Relaxed structures: Y3Si2I

In Y3Si2I, every I atom was replaced by Cl or Br. Each began in the structure of Y3Si2I, and the atoms and the lattice relaxed within its symmetry.

Y3Si2Br (P-3m1), held on the lattice of Y3Si2I, relaxed in PBEsol (GPAW):
{"group": "P-3m1", "cell": {"a": 4.136, "c": 10.612}, "sites": [["Br", "1a", 0, 0, 0], ["Si", "2d", "1/3", "2/3", 0.3384], ["Y", "1b", 0, 0, 0.5], ["Y", "2d", "1/3", "2/3", 0.7969]]}
